Relaxed surfaces of AlIr2Zn2 (I4/mmm)

Miller indices refer to the conventional cell with roughly a = 3.1 Å, c = 14.0 Å. A slab's termination, or an adsorbate's site, needn't be the most stable one. Unless it was free, the lattice is the bulk crystal's, which may come from another functional.

A (001) slab (2 Al, 4 Ir and 4 Zn atoms), relaxed in r2SCAN:
10
Lattice="3.0029 0 0 0 3.0029 0 0 0 27.7913" pbc="T T F"
Zn 0 0 7.238
Ir 1.501 1.501 8.666
Al 0 0 10.17
Ir 1.501 1.501 11.659
Zn 0 0 13.17
Zn 1.501 1.501 14.621
Ir 0 0 16.132
Al 1.501 1.501 17.621
Ir 0 0 19.125
Zn 1.501 1.501 20.554
